Relaxed surfaces of Ga2Pt2O7 (C2/m)

Miller indices refer to the conventional cell with roughly a = 13.8 Å, b = 3.1 Å, c = 13.0 Å, beta = 109.5°. A slab's termination, or an adsorbate's site, needn't be the most stable one. Unless it was free, the lattice is the bulk crystal's, which may come from another functional.

A (20-1) slab (8 Ga, 28 O and 8 Pt atoms), relaxed in r2SCAN:
44
Lattice="3.123 0 0 1.5615 12.293 0 0 0 27.3672" pbc="T T F"
O 3.123 11.925 7.42
O 1.561 9.184 7.627
Ga 3.123 10.192 7.797
Ga 3.123 0.709 8.278
O 1.561 1.789 8.471
O 3.123 4.152 8.733
O 3.123 6.977 9.257
Pt 1.561 8.257 9.494
Pt 1.561 3.366 9.672
O 3.123 9.555 9.709
O 1.561 11.747 9.74
O 3.123 2.502 10.647
Pt 3.123 11.237 10.908
O 1.561 4.877 10.994
Pt 3.123 6.13 11.111
O 1.561 7.432 11.313
O 1.561 0.546 12.01
O 1.561 10.655 12.049
Ga 3.123 1.714 12.33
O 3.123 5.45 13.007
O 1.561 2.759 13.168
Ga 1.561 4.584 13.511
Ga 1.561 11.283 13.857
O 3.123 0.816 14.2
O 3.123 10.418 14.36
Ga 1.561 1.861 15.037
O 1.561 5.213 15.319
O 3.123 3.029 15.358
O 1.561 8.436 16.054
Pt 3.123 9.737 16.256
O 1.561 10.991 16.373
Pt 3.123 4.631 16.459
O 1.561 1.072 16.72
O 1.561 4.12 17.627
Pt 3.123 0.208 17.695
O 3.123 6.313 17.658
Pt 1.561 7.611 17.873
O 3.123 8.89 18.11
O 3.123 11.716 18.634
O 3.123 1.786 18.896
Ga 1.561 2.866 19.089
Ga 3.123 5.676 19.571
O 1.561 6.684 19.74
O 3.123 3.942 19.947

A (10-1) slab (8 Ga, 28 O and 8 Pt atoms), relaxed in r2SCAN:
44
Lattice="3.123 0 0 0 15.0861 0 0 0 24.7116" pbc="T T F"
O 0 9.515 6.832
O 0 0.891 7.276
O 1.561 11.632 7.911
Pt 1.561 9.644 8.024
Ga 1.561 0.726 8.082
O 1.561 7.654 8.084
Ga 0 12.662 8.448
Pt 0 6.577 8.64
O 1.561 13.93 8.717
O 1.561 5.298 8.97
O 0 9.748 9.318
O 1.561 1.869 9.64
O 0 12.441 10.365
Ga 1.561 13.87 10.747
O 0 6.347 10.753
O 0 14.963 10.812
Pt 0 1.844 10.918
Pt 1.561 5.075 10.963
Ga 0 10.677 10.953
O 0 3.851 11.22
O 1.561 10.055 11.712
O 1.561 1.86 12.182
O 1.561 13.226 12.53
O 1.561 5.031 13
O 0 11.236 13.491
Pt 1.561 10.012 13.749
Ga 0 4.409 13.759
Pt 0 13.243 13.794
O 0 0.124 13.899
Ga 1.561 1.216 13.964
O 0 8.739 13.959
O 0 2.645 14.346
O 1.561 13.217 15.072
O 0 5.338 15.393
O 1.561 9.788 15.742
O 1.561 1.156 15.995
Pt 0 8.509 16.071
Ga 0 2.424 16.263
O 1.561 7.433 16.627
Ga 1.561 14.36 16.63
Pt 1.561 5.442 16.687
O 1.561 3.454 16.801
O 0 14.195 17.435
O 0 5.571 17.879

A (40-3) slab (16 Ga, 56 O and 16 Pt atoms), relaxed in r2SCAN:
88
Lattice="3.123 0 0 1.5615 26.6504 0 0 0 26.8969" pbc="T T F"
O 3.123 10.412 6.873
O 1.561 8.302 7.598
Pt 3.123 7.134 7.916
O 1.561 24.557 7.916
O 1.561 2.579 8.036
O 1.561 5.813 8.015
Pt 1.561 10.227 8.067
O 1.561 12.188 8.418
O 3.123 0.266 8.462
Ga 3.123 25.817 8.472
O 3.123 16.615 8.642
Ga 1.561 22.974 8.727
O 3.123 21.954 8.848
Ga 3.123 13.074 9.116
Pt 3.123 2.148 9.161
O 3.123 10.011 9.392
Ga 1.561 16.246 9.385
O 1.561 14.289 9.626
Pt 1.561 5.243 9.929
O 3.123 3.976 10
O 3.123 6.52 9.981
O 3.123 24.929 10.176
O 1.561 1.682 10.353
O 1.561 22.8 10.755
Pt 3.123 21.514 10.89
O 3.123 12.482 10.965
O 1.561 20.223 11.003
Ga 3.123 10.62 11.144
O 1.561 17.062 11.143
Pt 1.561 24.741 11.435
Ga 1.561 13.823 11.588
O 3.123 14.884 11.847
O 1.561 4.852 11.929
O 1.561 9.898 11.875
O 1.561 26.6 11.963
Ga 1.561 1.099 12.138
Pt 3.123 16.766 12.387
Ga 3.123 4.128 12.544
O 3.123 24.468 12.673
O 3.123 2.287 12.753
O 3.123 21.174 12.869
Pt 1.561 19.864 13.011
O 3.123 18.635 13.151
O 1.561 12.99 13.279
O 1.561 16.53 13.618
O 3.123 10.885 13.746
Pt 1.561 9.656 13.886
O 3.123 8.346 14.028
O 1.561 0.583 14.144
O 3.123 5.052 14.224
Ga 3.123 25.392 14.352
Pt 3.123 12.754 14.51
Ga 3.123 1.771 14.759
O 1.561 2.92 14.934
O 3.123 14.636 15.05
O 1.561 19.622 15.022
O 1.561 24.668 14.967
Ga 1.561 15.697 15.309
Pt 1.561 4.779 15.462
O 1.561 12.458 15.753
Ga 3.123 18.9 15.753
O 1.561 9.296 15.894
O 3.123 17.037 15.932
Pt 3.123 8.005 16.007
O 1.561 6.719 16.142
O 3.123 1.188 16.544
O 3.123 4.591 16.721
O 3.123 23 16.916
O 3.123 25.544 16.897
Pt 1.561 24.277 16.968
O 1.561 15.231 17.271
Ga 1.561 13.274 17.512
O 3.123 19.509 17.505
Pt 1.561 0.722 17.736
Ga 3.123 16.446 17.781
O 3.123 7.566 18.048
Ga 1.561 6.546 18.17
O 3.123 12.905 18.255
O 1.561 2.603 18.435
Ga 3.123 3.703 18.425
O 1.561 17.332 18.479
Pt 1.561 19.293 18.83
O 3.123 0.29 18.861
O 1.561 23.706 18.882
O 1.561 4.963 18.981
Pt 3.123 22.386 18.981
O 1.561 21.218 19.299
O 3.123 19.108 20.024

A (100) slab (8 Ga, 28 O and 8 Pt atoms), relaxed in r2SCAN:
44
Lattice="3.123 0 0 0 13.0002 0 0 0 29.6703" pbc="T T F"
O 0 9.244 6.893
Pt 1.561 8.608 7.897
O 0 7.706 8.846
O 1.561 9.836 9.45
O 1.561 5.673 10.264
Ga 0 6.652 10.393
Ga 0 9.837 10.59
O 0 2.988 10.736
O 1.561 0.292 11.356
Pt 1.561 4.03 11.524
O 0 8.176 11.532
O 1.561 10.424 11.812
Pt 0 1.373 12.013
O 0 5.041 12.28
O 1.561 2.463 12.749
Ga 1.561 8.646 12.906
Ga 1.561 11.953 13.001
O 0 12.888 13.347
O 1.561 6.847 13.436
O 0 9.234 13.806
Pt 0 5.815 14.144
O 1.561 11.225 14.807
O 1.561 4.766 14.863
Pt 0 10.176 15.526
O 0 6.756 15.864
O 1.561 9.144 16.234
O 0 3.102 16.323
Ga 1.561 4.037 16.669
Ga 1.561 7.345 16.765
O 1.561 0.527 16.921
O 0 10.949 17.39
Pt 0 1.618 17.657
O 1.561 5.567 17.858
O 0 7.814 18.138
Pt 1.561 11.96 18.146
O 1.561 2.699 18.314
O 0 0.002 18.934
Ga 0 6.153 19.08
Ga 0 9.339 19.277
O 1.561 10.318 19.406
O 1.561 6.154 20.22
O 0 8.284 20.824
Pt 1.561 7.383 21.773
O 0 6.747 22.778
